Relaxed surfaces of ZrAs2 (I4/mcm)

Miller indices refer to the conventional cell with roughly a = 6.0 Å, c = 6.8 Å. A slab's termination, or an adsorbate's site, needn't be the most stable one. Unless it was free, the lattice is the bulk crystal's, which may come from another functional.

A (101) slab (16 As and 8 Zr atoms), relaxed in r2SCAN:
24
Lattice="5.3899 0 0 2.1471 4.9438 0 0 0 31.5664" pbc="T T F"
As 4.112 4.114 7.568
As 5.789 2.09 7.971
Zr 6.806 4.543 8.394
As 2.434 0.689 9.558
Zr 4.243 2.888 10.177
As 1.565 3.505 10.799
As 4.788 0.695 11.911
Zr 2.121 1.389 12.465
As 3.916 3.582 12.9
As 5.785 2.781 14.199
Zr 5.395 0.014 14.666
As 2.709 0.762 15.145
As 2.725 2.802 16.422
Zr 5.429 3.551 16.901
As 5.039 0.783 17.367
As 3.665 4.927 18.666
Zr 3.313 2.176 19.101
As 6.037 2.869 19.655
As 3.869 0.059 20.767
Zr 1.191 0.677 21.39
As 3 2.876 22.008
Zr 6.165 3.965 23.172
As 5.035 1.475 23.596
As 3.469 4.394 23.998

A (110) slab (16 As and 8 Zr atoms), relaxed in r2SCAN:
24
Lattice="5.3899 0 0 -1.0957 5.2774 0 0 0 31.723" pbc="T T F"
As 5.37 0.016 7.538
As 3.692 1.382 8.631
Zr 0.974 1.337 9.694
Zr 3.183 4.052 9.694
As 0.491 3.987 10.401
As 4.672 0.584 11.741
As 2.82 2.091 11.703
As 0.529 3.956 12.86
Zr 1.073 1.322 13.78
Zr 3.218 3.958 13.78
As 3.768 1.319 14.658
As 1.456 3.201 15.862
As -0.405 4.715 15.861
As 3.769 1.319 17.065
Zr 1.074 1.317 17.943
Zr 3.223 3.958 17.943
As 0.523 3.961 18.863
As 4.717 0.548 20.02
As 2.865 2.055 19.982
As 0.561 3.929 21.322
Zr 1.173 1.302 22.029
Zr 3.258 3.864 22.029
As 3.845 1.257 23.092
As 2.167 2.622 24.185

A (112) slab (20 As and 10 Zr atoms), relaxed in r2SCAN:
30
Lattice="5.3899 0 0 0 8.3615 0 0 0 28.1935" pbc="T T F"
As 1.722 8.314 7.346
Zr 4.462 0.093 7.897
As 2.683 2.091 8.12
As 3.784 6.278 9.22
As 4.92 3.379 10.093
Zr 2.208 4.136 10.125
Zr 2.099 0.092 10.169
As 4.833 0.98 10.337
As 0.346 6.275 10.754
As 1.809 2.121 12.038
As 2.7 5.066 12.735
As 2.72 7.471 12.732
Zr 0.021 4.208 12.769
Zr 0.042 8.349 12.833
As 3.689 2.105 13.546
As 4.988 6.256 14.648
Zr 3.245 0.012 15.361
Zr 3.266 4.153 15.425
As 0.567 0.891 15.462
As 0.587 3.295 15.458
As 1.478 6.24 16.156
As 2.941 2.086 17.439
As 3.844 7.382 17.856
Zr 1.188 8.27 18.025
Zr 1.079 4.226 18.068
As 3.758 4.983 18.101
As 4.893 2.083 18.973
As 0.604 6.27 20.073
Zr 4.215 8.268 20.296
As 1.565 0.047 20.847

A (312) slab (28 As and 14 Zr atoms), relaxed in r2SCAN:
42
Lattice="5.3899 0 0 -2.1914 13.4655 0 0 0 26.2211" pbc="T T F"
As 0.613 1.175 7.656
As 4.17 3.706 7.882
Zr 1.511 3.594 8.541
As 2.204 6.279 8.614
As 3.04 10.882 8.569
As 0.316 13.39 8.603
Zr 0.399 10.729 8.886
As 0.466 7.946 8.986
Zr 4.341 1.572 9.847
Zr 3.148 8.423 9.904
As -0.634 4.316 10.154
As 1.636 1.986 10.621
As 2.631 12.285 10.636
Zr 0.986 6.25 11.311
As -0.461 10.128 11.257
Zr -0.03 12.901 11.496
As 3.749 6.787 12.11
As 1.464 8.953 12.073
As 1.6 3.649 12.36
As 3.934 1.37 12.615
Zr 4.313 4.136 13.012
Zr 3.224 10.912 13.21
As 0.405 0.213 13.606
As 0.547 11.399 13.861
As 0.683 6.096 14.148
As 3.788 8.261 14.112
Zr 2.177 2.147 14.725
Zr 1.161 8.798 14.91
As 2.608 4.921 14.964
As 4.906 2.764 15.585
As 0.511 13.063 15.6
As 2.781 10.732 16.067
Zr -1.001 6.626 16.317
Zr 5.387 0.011 16.374
As 1.681 7.103 17.235
Zr 1.748 4.32 17.335
As 1.832 1.659 17.618
As -0.057 8.77 17.607
As 4.497 4.167 17.653
Zr 0.636 11.455 17.68
As 3.367 11.343 18.339
As 3.726 0.408 18.565

A (211) slab (20 As and 10 Zr atoms), relaxed in r2SCAN:
30
Lattice="5.3899 0 0 1.0514 8.9523 0 0 0 26.0905" pbc="T T F"
As 0.579 0.688 7.777
As 3.834 2.904 7.91
As 0.96 5.865 7.94
Zr 3.73 5.608 8.165
As 3.549 8.257 8.441
Zr 1.151 3.157 8.761
Zr 4.301 0.835 9.925
As 5.889 6.933 10.201
As 2.814 4.707 10.424
As 1.614 1.208 10.727
As 4.773 3.409 10.954
Zr 3.223 7.419 11.142
Zr 1.055 5.107 12.456
As 3.924 0.087 12.686
As 1.628 2.315 12.891
As 3.762 5.494 13.199
As 1.466 7.723 13.405
Zr 4.335 2.703 13.635
Zr 2.167 0.391 14.948
As 0.617 4.4 15.137
As 3.776 6.602 15.364
As 2.576 3.103 15.666
As 4.891 0.877 15.89
Zr 1.089 6.974 16.166
Zr 4.239 4.653 17.329
As 2.892 8.505 17.65
Zr 1.66 2.202 17.925
As 4.43 1.945 18.151
As 1.556 4.906 18.18
As 4.811 7.122 18.314

A (100) slab (60 As and 30 Zr atoms), relaxed in r2SCAN:
90
Lattice="5.9125 0 0 0 20.4114 0 0 0 29.7812" pbc="T T F"
As 2.139 11.596 7.758
As 3.792 18.968 7.758
As 2.338 4.045 7.923
As 3.594 6.112 7.924
As 3.749 13.341 8.31
As 2.182 17.222 8.309
As 2.176 0.207 8.456
As 3.755 9.945 8.456
As 4.267 3.014 9.084
As 1.661 7.138 9.086
Zr 0.009 5.075 9.182
Zr 5.747 11.556 9.203
Zr 0.185 19.008 9.203
As 0.952 13.844 9.507
As 4.98 16.719 9.506
Zr 2.966 15.281 10.444
Zr 2.966 5.076 10.546
Zr 2.825 11.913 10.502
Zr 3.107 18.65 10.501
Zr 2.638 1.603 10.659
Zr 3.292 8.548 10.659
As 5.11 0.117 11.122
As 0.822 10.036 11.122
As 0.756 3.418 11.161
As 5.176 6.734 11.161
As 5.076 13.554 11.221
As 0.855 17.009 11.221
As 3.806 3.348 12.564
As 2.125 6.805 12.565
As 3.89 10.259 12.602
As 2.117 13.631 12.567
As 3.815 16.932 12.566
As 2.041 20.304 12.602
Zr 0.009 5.076 13.325
Zr 5.882 1.679 13.359
Zr 0.05 8.473 13.359
Zr 0.078 11.873 13.366
Zr 0.01 15.282 13.391
Zr 5.853 18.69 13.367
As 3.841 13.576 14.249
As 2.091 16.988 14.248
As 2.092 3.379 14.261
As 3.84 6.774 14.261
As 2.154 10.181 14.261
As 3.777 20.382 14.26
As 5.048 3.379 15.479
As 0.883 6.774 15.479
As 5.11 10.181 15.479
As 0.885 13.576 15.491
As 5.047 16.988 15.491
As 0.821 20.382 15.479
Zr 2.966 15.282 16.349
Zr 2.925 1.679 16.381
Zr 2.966 5.076 16.415
Zr 3.006 8.473 16.381
Zr 3.035 11.873 16.373
Zr 2.897 18.69 16.373
As 0.934 10.259 17.138
As 4.997 20.304 17.138
As 0.85 3.348 17.175
As 5.081 6.805 17.175
As 5.073 13.631 17.173
As 0.859 16.932 17.174
As 2.12 13.554 18.519
As 3.811 17.009 18.519
As 2.154 0.117 18.618
As 3.712 3.418 18.579
As 2.219 6.734 18.579
As 3.778 10.036 18.618
Zr 5.595 1.603 19.081
Zr 0.335 8.548 19.081
Zr 0.01 5.076 19.194
Zr 5.781 11.913 19.238
Zr 0.151 18.65 19.239
Zr 0.01 15.281 19.296
As 3.908 13.844 20.233
As 2.024 16.719 20.234
Zr 2.791 11.556 20.537
Zr 3.141 19.008 20.536
Zr 2.965 5.075 20.557
As 1.311 3.014 20.656
As 4.617 7.138 20.653
As 5.132 0.207 21.284
As 0.799 9.945 21.283
As 0.793 13.341 21.43
As 5.139 17.222 21.431
As 5.294 4.045 21.817
As 0.638 6.112 21.815
As 5.095 11.596 21.982
As 0.836 18.968 21.982
